Relaxed point defects in GeB39P40 (P-4)

Each is one defect in a periodic cell, named by the atoms that it adds and removes. Nearby atoms may have rearranged, and its site needn't be the most stable one. Unless it was free, the lattice is the bulk crystal's, which may come from another functional.

One interstitial H atom (B39GeHP40), relaxed in r2SCAN+rVV10 with the lattice free:
81
Lattice="0.0342 0.0117 9.1268 10.2302 0.0184 0.0383 0.0184 10.1814 0.0131" pbc="T T T"
B 3.161 1.019 0.047
B 2.067 4.054 0.027
B 1.07 7.09 0.052
P 7.677 2.549 1.147
P 0.528 3.558 1.144
P 6.64 5.605 1.14
P 4.66 1.532 1.179
P 3.593 4.579 1.16
P 9.729 6.613 1.184
P 2.581 7.641 1.176
P 5.611 8.64 1.167
P 1.729 0.568 1.293
P 8.521 9.592 1.287
B 8.143 1.009 2.309
B 1.035 2.069 2.336
B 4.102 3.06 2.303
B 7.142 4.087 2.264
B 10.239 5.087 2.329
B 3.092 6.109 2.303
B 6.155 7.12 2.302
B 5.148 10.175 2.324
B 9.212 8.108 2.36
B 2.108 9.146 2.355
P 9.684 1.498 3.412
P 5.63 3.572 3.435
P 8.655 4.574 3.396
P 1.558 5.594 3.428
P 4.639 6.613 3.443
P 0.535 8.648 3.442
P 6.633 0.51 3.468
P 2.574 2.571 3.463
P 7.685 7.607 3.479
P 3.63 9.667 3.481
B 8.956 2.971 4.396
B 3.071 1.021 4.588
B 6.076 2.032 4.582
B 2.176 4.129 4.575
B 5.19 5.107 4.588
B 8.216 6.077 4.594
B 1.063 7.12 4.57
B 4.154 8.136 4.589
B 7.192 9.158 4.605
B 10.25 10.2 4.608
H 9.886 3.282 5.106
P 1.537 0.513 5.7
P 4.588 1.526 5.731
P 7.595 2.541 5.673
P 3.671 4.607 5.72
P 6.7 5.603 5.729
P 9.752 6.596 5.716
P 2.623 7.626 5.698
P 5.669 8.651 5.742
P 8.731 9.679 5.735
P 1.021 3.742 6.031
B 8.169 1.05 6.811
B 9.233 8.12 6.842
B 2.125 9.153 6.821
B 1.135 2.045 6.874
B 4.133 3.06 6.869
B 7.196 4.077 6.857
B 0.069 5.147 6.91
B 3.124 6.119 6.864
B 6.183 7.126 6.872
B 5.154 10.185 6.873
P 9.689 1.74 7.855
P 0.62 8.469 7.862
P 6.672 0.526 7.998
P 2.629 2.532 8.039
P 5.668 3.572 8.001
P 8.728 4.626 8.004
P 1.605 5.599 8.028
P 4.644 6.626 8.003
P 7.71 7.639 8.009
P 3.634 9.671 8.019
Ge 0.039 0.016 9.116
B 6.193 2.054 9.141
B 5.148 5.103 9.134
B 7.153 9.15 9.139
B 9.238 3.126 9.155
B 8.22 6.132 9.155
B 4.129 8.143 9.151
